Relaxed surfaces of ReOsPt2Ag2 (P2/m)

Miller indices refer to the conventional cell with roughly a = 4.8 Å, b = 2.8 Å, c = 13.8 Å, beta = 96.7°. A slab's termination, or an adsorbate's site, needn't be the most stable one. Unless it was free, the lattice is the bulk crystal's, which may come from another functional.

A (001) slab (4 Ag, 2 Os, 4 Pt and 2 Re atoms), relaxed in RPBE:
12
Lattice="2.8239 0 0 0 4.8991 0 0 0 26.0112" pbc="T T F"
Ag 0 2.446 7.272
Ag 1.412 4.893 7.298
Pt 0 0.812 9.738
Pt 1.412 3.261 9.736
Os 1.412 1.629 11.983
Re 0 4.084 11.971
Re 0 0.815 14.04
Os 1.412 3.27 14.028
Pt 1.412 1.638 16.275
Pt 0 4.087 16.274
Ag 1.412 0.006 18.713
Ag 0 2.453 18.739

A (001) slab with CO added as an adsorbate (8 Ag, 1 C, 1 O, 4 Os, 8 Pt and 4 Re atoms), relaxed in RPBE with the first 16 atoms held:
26
Lattice="-5.6479 0 0 -2.8239 -4.8991 0 0 0 26.0112" pbc="T T F"
Ag -5.648 -2.453 6.022
Ag -2.824 -2.453 6.022
Ag -4.236 -0.006 6.048
Ag -1.412 -0.006 6.048
Pt -5.648 -4.087 8.488
Pt -2.824 -4.087 8.488
Pt -4.236 -1.638 8.486
Pt -1.412 -1.638 8.486
Os -7.06 -3.27 10.733
Os -4.236 -3.27 10.733
Re -5.648 -0.815 10.721
Re -2.824 -0.815 10.721
Re -5.648 -4.084 12.79
Re -2.824 -4.084 12.79
Os -4.236 -1.629 12.778
Os -1.412 -1.629 12.778
Pt -7.06 -3.258 15.009
Pt -4.236 -3.274 15.017
Pt -5.655 -0.807 15.014
Pt -2.818 -0.807 15.014
Ag -7.061 -4.884 17.406
Ag -5.649 -2.438 17.431
Ag -2.825 -2.438 17.431
Ag -4.237 -4.885 17.517
C -1.448 -0.021 19.666
O -1.487 -0.013 20.814

A (001) slab with CO added as an adsorbate (8 Ag, 1 C, 1 O, 4 Os, 8 Pt and 4 Re atoms), relaxed in RPBE with the first 16 atoms held:
26
Lattice="-5.6479 0 0 -2.8239 -4.8991 0 0 0 26.0112" pbc="T T F"
Ag -5.648 -2.453 6.022
Ag -2.824 -2.453 6.022
Ag -4.236 -0.006 6.048
Ag -1.412 -0.006 6.048
Pt -5.648 -4.087 8.488
Pt -2.824 -4.087 8.488
Pt -4.236 -1.638 8.486
Pt -1.412 -1.638 8.486
Os -7.06 -3.27 10.733
Os -4.236 -3.27 10.733
Re -5.648 -0.815 10.721
Re -2.824 -0.815 10.721
Re -5.648 -4.084 12.79
Re -2.824 -4.084 12.79
Os -4.236 -1.629 12.778
Os -1.412 -1.629 12.778
Pt -7.066 -3.263 15.016
Pt -4.23 -3.263 15.017
Pt -5.648 -0.807 15.005
Pt -2.824 -0.798 15.031
Ag -5.646 -2.459 17.425
Ag -2.823 -2.41 17.444
Ag -7.057 -4.883 17.504
Ag -4.235 -4.883 17.505
C -2.811 -4.838 19.329
O -2.816 -4.796 20.487
